Relaxed structures: F-43m GaN(100) on I23 Bi12SiO20(100)

10 cells of GaN(100) on 1 of Bi12SiO20(100), with [012] along [001]; the film is strained by +0.1% and +0.1% in the plane and −0.1% along its normal. The learned potential PET-MAD placed the film on the substrate, for up to three pairs of terminations. DFT then relaxed up to 6 Å on each side of the interface, with the rest of the substrate held and the rest of the film rigid, and the same atoms of each slab alone.

The strained slab of F-43m GaN(100) alone (90 Ga and 90 N atoms), relaxed in r2SCAN+rVV10:
180
Lattice="10.0701 0 0 0 10.0701 0 0 0 33.6" pbc="T T F"
Ga 1.781 1.764 7.241
Ga 7.838 3.781 7.242
Ga 3.798 5.793 7.242
Ga 9.844 7.808 7.241
Ga 5.824 9.823 7.242
N 7.412 0.283 7.816
N 0.193 1.235 7.818
N 3.369 2.294 7.816
N 6.249 3.252 7.816
N 9.426 4.311 7.817
N 2.209 5.264 7.817
N 5.387 6.322 7.816
N 8.256 7.278 7.818
N 1.362 8.338 7.817
N 4.234 9.295 7.815
Ga 3.803 0.76 8.944
Ga 6.826 1.767 8.946
Ga 9.845 2.773 8.949
Ga 2.794 3.78 8.946
Ga 5.817 4.787 8.945
Ga 8.839 5.794 8.948
Ga 1.788 6.802 8.948
Ga 4.81 7.809 8.945
Ga 7.832 8.815 8.948
Ga 0.78 9.822 8.948
N 2.295 0.25 10.079
N 5.312 1.269 10.078
N 8.336 2.265 10.082
N 1.283 3.283 10.081
N 4.308 4.278 10.078
N 7.325 5.297 10.079
N 0.28 6.292 10.081
N 3.298 7.311 10.079
N 6.322 8.306 10.079
N 9.339 9.324 10.082
Ga 8.838 0.759 11.198
Ga 1.79 1.766 11.194
Ga 4.81 2.773 11.196
Ga 7.831 3.781 11.195
Ga 0.782 4.788 11.198
Ga 3.803 5.794 11.193
Ga 6.824 6.801 11.197
Ga 9.845 7.808 11.196
Ga 2.796 8.816 11.197
Ga 5.817 9.823 11.193
N 7.326 0.256 12.315
N 0.28 1.263 12.315
N 3.299 2.269 12.314
N 6.322 3.277 12.314
N 9.34 4.284 12.315
N 2.294 5.291 12.314
N 5.312 6.297 12.314
N 8.336 7.305 12.315
N 1.285 8.312 12.315
N 4.308 9.319 12.314
Ga 3.803 0.759 13.431
Ga 6.825 1.766 13.431
Ga 9.846 2.773 13.431
Ga 2.796 3.78 13.431
Ga 5.817 4.787 13.431
Ga 8.839 5.794 13.431
Ga 1.79 6.801 13.431
Ga 4.811 7.809 13.431
Ga 7.832 8.816 13.431
Ga 0.782 9.822 13.431
N 2.293 0.256 14.554
N 5.314 1.263 14.554
N 8.335 2.27 14.554
N 1.286 3.277 14.554
N 4.307 4.284 14.554
N 7.328 5.291 14.554
N 0.279 6.298 14.554
N 3.3 7.305 14.554
N 6.321 8.312 14.554
N 9.342 9.319 14.554
Ga 8.839 0.759 15.677
Ga 1.79 1.766 15.677
Ga 4.811 2.773 15.677
Ga 7.832 3.78 15.677
Ga 0.782 4.787 15.677
Ga 3.803 5.794 15.677
Ga 6.825 6.801 15.677
Ga 9.846 7.809 15.677
Ga 2.796 8.816 15.677
Ga 5.817 9.822 15.677
N 7.328 0.256 16.799
N 0.279 1.263 16.799
N 3.3 2.27 16.799
N 6.321 3.277 16.799
N 9.342 4.284 16.799
N 2.293 5.291 16.799
N 5.314 6.298 16.799
N 8.335 7.305 16.799
N 1.286 8.312 16.799
N 4.307 9.319 16.799
Ga 3.803 0.759 17.922
Ga 6.825 1.766 17.922
Ga 9.846 2.773 17.922
Ga 2.796 3.78 17.922
Ga 5.817 4.787 17.922
Ga 8.839 5.794 17.922
Ga 1.79 6.801 17.922
Ga 4.811 7.809 17.922
Ga 7.832 8.816 17.922
Ga 0.782 9.822 17.922
N 2.293 0.256 19.044
N 5.314 1.263 19.044
N 8.335 2.27 19.044
N 1.286 3.277 19.044
N 4.307 4.284 19.044
N 7.328 5.291 19.044
N 0.279 6.298 19.044
N 3.3 7.305 19.044
N 6.321 8.312 19.044
N 9.342 9.319 19.044
Ga 8.839 0.759 20.167
Ga 1.79 1.766 20.167
Ga 4.811 2.773 20.167
Ga 7.832 3.78 20.167
Ga 0.782 4.787 20.167
Ga 3.803 5.794 20.167
Ga 6.825 6.801 20.167
Ga 9.846 7.809 20.167
Ga 2.796 8.816 20.167
Ga 5.817 9.822 20.167
N 7.328 0.256 21.289
N 0.279 1.263 21.289
N 3.3 2.27 21.289
N 6.321 3.277 21.289
N 9.342 4.284 21.289
N 2.293 5.291 21.289
N 5.314 6.298 21.289
N 8.335 7.305 21.289
N 1.286 8.312 21.289
N 4.307 9.319 21.289
Ga 3.804 0.76 22.405
Ga 6.825 1.767 22.403
Ga 9.846 2.774 22.405
Ga 2.797 3.781 22.403
Ga 5.818 4.788 22.405
Ga 8.839 5.795 22.403
Ga 1.79 6.802 22.405
Ga 4.811 7.809 22.403
Ga 7.832 8.816 22.405
Ga 0.783 9.823 22.403
N 2.289 0.256 23.521
N 5.32 1.267 23.521
N 8.331 2.27 23.521
N 1.292 3.281 23.521
N 4.303 4.284 23.521
N 7.334 5.295 23.521
N 0.275 6.298 23.521
N 3.306 7.309 23.521
N 6.317 8.312 23.521
N 9.348 9.323 23.521
Ga 8.84 0.762 24.649
Ga 1.79 1.768 24.647
Ga 4.812 2.776 24.649
Ga 7.832 3.782 24.647
Ga 0.784 4.79 24.649
Ga 3.804 5.796 24.647
Ga 6.826 6.804 24.649
Ga 9.846 7.81 24.647
Ga 2.798 8.819 24.649
Ga 5.818 9.824 24.647
N 7.305 0.329 25.773
N 0.304 1.193 25.777
N 3.277 2.343 25.773
N 6.346 3.207 25.777
N 9.319 4.357 25.773
N 2.318 5.221 25.777
N 5.291 6.371 25.773
N 8.361 7.235 25.777
N 1.263 8.385 25.773
N 4.332 9.249 25.777
Ga 3.805 0.763 26.339
Ga 9.847 2.777 26.339
Ga 5.819 4.792 26.339
Ga 1.791 6.806 26.339
Ga 7.833 8.819 26.339

The interface (48 Bi, 90 Ga, 90 N, 80 O and 4 Si atoms), relaxed in r2SCAN+rVV10:
312
Lattice="10.0701 0 0 0 10.0701 0 0 0 53.76" pbc="T T F"
O 3.43 5.036 6.843
O 6.629 5.035 6.836
Bi 3.247 0.26 7.341
Bi 5.091 3.385 7.284
Bi 4.966 6.693 7.284
Bi 6.817 9.823 7.336
O 7.863 7.978 7.647
O 2.206 2.104 7.661
O 9.871 3.733 7.785
O 0.202 6.356 7.768
O 4.95 1.27 8.007
O 5.116 8.808 7.998
Bi 8.121 4.931 8.346
Bi 1.935 5.154 8.352
O 6.984 3.032 8.481
O 3.082 7.051 8.479
Bi 0.284 1.905 8.593
Bi 9.781 8.179 8.586
O 7.598 0.174 9.206
O 2.467 9.903 9.209
O 4.301 3.952 9.315
O 5.77 6.122 9.311
Bi 6.812 1.932 10.312
Si 5.035 5.039 10.328
Bi 3.257 8.147 10.313
O 1.314 2.554 10.36
O 8.752 7.517 10.351
Bi 3.248 1.754 10.616
O 8.755 2.581 10.611
O 1.312 7.495 10.607
Bi 6.82 8.319 10.617
O 6.081 4.226 11.28
O 3.986 5.856 11.272
O 2.44 0.165 11.841
O 7.633 9.905 11.842
Bi 1.828 4.889 12.217
Bi 8.242 5.181 12.217
Bi 9.924 1.759 12.287
Bi 0.146 8.312 12.287
O 3.048 3.048 12.446
O 7.022 7.022 12.446
O 5.168 1.341 12.935
O 4.902 8.729 12.935
O 0.133 3.695 13.018
O 9.937 6.376 13.018
O 8.083 1.987 13.507
O 1.987 8.083 13.507
Bi 6.863 0.146 13.735
Bi 4.889 3.276 13.666
Bi 5.181 6.794 13.666
Bi 3.207 9.924 13.735
O 7.511 4.902 14.153
O 2.559 5.168 14.153
O 0.953 0.953 14.541
O 9.117 9.117 14.541
Bi 8.312 3.207 15.348
Bi 1.759 6.863 15.348
O 3.695 2.476 15.361
O 6.376 7.594 15.361
Si 0 0 15.494
O 6.376 2.476 15.627
Bi 1.759 3.207 15.64
Bi 8.311 6.863 15.64
O 3.695 7.594 15.627
O 9.117 0.953 16.447
O 0.953 9.117 16.447
O 2.559 4.902 16.834
O 7.511 5.168 16.834
Bi 3.207 0.146 17.253
Bi 5.181 3.276 17.322
Bi 4.889 6.794 17.322
Bi 6.863 9.924 17.253
O 1.987 1.987 17.481
O 8.083 8.083 17.481
O 9.937 3.695 17.97
O 0.133 6.376 17.97
O 4.902 1.341 18.053
O 5.168 8.729 18.053
O 7.022 3.048 18.542
O 3.048 7.022 18.542
Bi 0.146 1.759 18.701
Bi 9.924 8.311 18.701
Bi 8.242 4.889 18.77
Bi 1.828 5.181 18.77
O 7.594 0.133 19.188
O 2.476 9.937 19.188
O 4.082 4.082 19.576
O 5.988 5.988 19.576
Bi 6.794 1.828 20.383
O 1.341 2.559 20.396
O 8.729 7.511 20.396
Bi 3.276 8.242 20.383
Si 5.035 5.035 20.529
Bi 3.276 1.828 20.675
O 8.729 2.559 20.662
O 1.341 7.511 20.662
Bi 6.794 8.242 20.675
O 6.022 4.129 21.509
O 4.047 5.94 21.508
O 2.618 0.114 21.909
O 7.45 9.956 21.909
Bi 9.762 1.724 22.319
Bi 0.308 8.346 22.319
O 3.06 3.149 22.439
Bi 8.107 5.02 22.447
O 7.01 6.923 22.441
Bi 1.959 5.049 22.451
O 0.344 3.55 23.217
O 9.721 6.52 23.215
O 5.001 1.363 23.305
O 7.923 2.175 23.329
O 2.147 7.898 23.328
O 5.068 8.708 23.305
Bi 6.854 0.374 23.872
Bi 4.652 3.33 23.912
Bi 5.415 6.741 23.911
Bi 3.215 9.698 23.873
O 0.973 0.963 24.432
O 9.091 9.108 24.43
O 2.466 4.829 24.466
O 7.603 5.241 24.463
Bi 1.195 3.085 25.243
Bi 8.871 6.986 25.241
Si 10.066 0.001 25.339
O 3.239 2.5 25.546
O 6.826 7.571 25.546
O 9.138 1.114 26.079
O 0.923 8.958 26.081
O 5.616 3.328 26.167
O 4.445 6.751 26.166
Bi 7.371 4.07 26.882
Bi 2.69 6.006 26.88
Ga 4.125 2.836 27.231
Ga 5.936 7.239 27.23
Ga 8.262 0.918 27.648
Ga 1.799 9.158 27.649
Ga 10.065 5.037 27.968
N 3.528 4.47 28.241
N 6.532 5.605 28.242
N 4.493 1.516 28.43
N 7.564 2.479 28.415
N 0.535 3.409 28.392
N 9.526 6.667 28.392
N 2.496 7.596 28.415
N 5.567 8.559 28.429
N 1.468 0.599 28.544
N 8.592 9.477 28.545
Ga 5.03 5.038 29.428
Ga 3.041 1.015 29.518
Ga 5.962 1.969 29.5
Ga 2.078 3.944 29.509
Ga 7.983 6.133 29.51
Ga 4.098 8.106 29.5
Ga 7.018 9.06 29.518
Ga 10.065 0.003 29.616
Ga 9.082 2.978 29.6
Ga 0.979 7.098 29.6
N 5.543 3.559 30.594
N 8.541 4.562 30.599
N 1.518 5.514 30.599
N 4.516 6.516 30.594
N 6.529 0.519 30.665
N 9.562 1.524 30.726
N 2.533 2.525 30.688
N 7.527 7.551 30.688
N 0.498 8.552 30.726
N 3.531 9.556 30.664
Ga 7.034 4.043 31.748
Ga 3.026 6.033 31.748
Ga 5.03 0.003 31.772
Ga 8.019 1.012 31.787
Ga 1.026 2.025 31.798
Ga 4.053 3.039 31.765
Ga 10.065 5.038 31.754
Ga 6.006 7.037 31.765
Ga 9.034 8.052 31.798
Ga 2.04 9.065 31.787
N 1.511 0.503 32.898
N 4.529 1.522 32.89
N 7.539 2.541 32.886
N 0.495 3.54 32.888
N 3.522 4.537 32.886
N 6.537 5.539 32.887
N 9.564 6.536 32.888
N 2.52 7.535 32.886
N 5.53 8.554 32.89
N 8.549 9.573 32.899
Ga 10.065 0.003 34.008
Ga 3.015 1.01 34.008
Ga 6.037 2.017 34.008
Ga 9.057 3.024 34.008
Ga 2.009 4.031 34.008
Ga 5.029 5.038 34.008
Ga 8.05 6.045 34.008
Ga 1.002 7.052 34.008
Ga 4.022 8.059 34.008
Ga 7.043 9.066 34.008
N 6.54 0.507 35.131
N 9.561 1.514 35.131
N 2.512 2.521 35.131
N 5.533 3.528 35.131
N 8.554 4.535 35.131
N 1.505 5.542 35.131
N 4.526 6.549 35.131
N 7.547 7.556 35.131
N 0.498 8.563 35.131
N 3.519 9.57 35.131
Ga 5.029 0.003 36.253
Ga 8.05 1.01 36.253
Ga 1.002 2.017 36.253
Ga 4.022 3.024 36.253
Ga 7.043 4.031 36.253
Ga 10.065 5.038 36.253
Ga 3.015 6.045 36.253
Ga 6.037 7.052 36.253
Ga 9.057 8.059 36.253
Ga 2.009 9.066 36.253
N 1.505 0.507 37.376
N 4.526 1.514 37.376
N 7.547 2.521 37.376
N 0.498 3.528 37.376
N 3.519 4.535 37.376
N 6.54 5.542 37.376
N 9.561 6.549 37.376
N 2.512 7.556 37.376
N 5.533 8.563 37.376
N 8.554 9.57 37.376
Ga 10.065 0.003 38.498
Ga 3.015 1.01 38.498
Ga 6.037 2.017 38.498
Ga 9.057 3.024 38.498
Ga 2.009 4.031 38.498
Ga 5.029 5.038 38.498
Ga 8.05 6.045 38.498
Ga 1.002 7.052 38.498
Ga 4.022 8.059 38.498
Ga 7.043 9.066 38.498
N 6.54 0.507 39.621
N 9.561 1.514 39.621
N 2.512 2.521 39.621
N 5.533 3.528 39.621
N 8.554 4.535 39.621
N 1.505 5.542 39.621
N 4.526 6.549 39.621
N 7.547 7.556 39.621
N 0.498 8.563 39.621
N 3.519 9.57 39.621
Ga 5.029 0.003 40.743
Ga 8.05 1.01 40.743
Ga 1.002 2.017 40.743
Ga 4.022 3.024 40.743
Ga 7.043 4.031 40.743
Ga 10.065 5.038 40.743
Ga 3.015 6.045 40.743
Ga 6.037 7.052 40.743
Ga 9.057 8.059 40.743
Ga 2.009 9.066 40.743
N 1.505 0.507 41.866
N 4.526 1.514 41.866
N 7.547 2.521 41.866
N 0.498 3.528 41.866
N 3.519 4.535 41.866
N 6.54 5.542 41.866
N 9.561 6.549 41.866
N 2.512 7.556 41.866
N 5.533 8.563 41.866
N 8.554 9.57 41.866
Ga 10.065 0.003 42.98
Ga 3.016 1.01 42.982
Ga 6.037 2.017 42.98
Ga 9.058 3.024 42.982
Ga 2.009 4.031 42.98
Ga 5.03 5.038 42.982
Ga 8.051 6.045 42.98
Ga 1.002 7.052 42.982
Ga 4.023 8.059 42.98
Ga 7.044 9.066 42.982
N 6.54 0.511 44.098
N 9.565 1.508 44.098
N 2.512 2.525 44.098
N 5.537 3.522 44.098
N 8.554 4.539 44.098
N 1.509 5.536 44.098
N 4.526 6.553 44.098
N 7.551 7.55 44.098
N 0.498 8.567 44.098
N 3.523 9.564 44.098
Ga 5.032 0.002 45.226
Ga 8.052 1.01 45.224
Ga 1.004 2.016 45.226
Ga 4.024 3.024 45.224
Ga 7.046 4.03 45.226
Ga 10.066 5.038 45.224
Ga 3.018 6.044 45.226
Ga 6.038 7.052 45.224
Ga 9.06 8.058 45.226
Ga 2.01 9.066 45.224
N 1.435 0.481 46.353
N 4.599 1.537 46.35
N 7.477 2.495 46.353
N 0.571 3.551 46.35
N 3.449 4.509 46.353
N 6.613 5.565 46.35
N 9.491 6.523 46.353
N 2.585 7.579 46.35
N 5.463 8.537 46.353
N 8.627 9.593 46.35
Ga 3.019 1.008 46.916
Ga 9.062 3.022 46.916
Ga 5.034 5.036 46.916
Ga 1.005 7.051 46.916
Ga 7.048 9.065 46.916
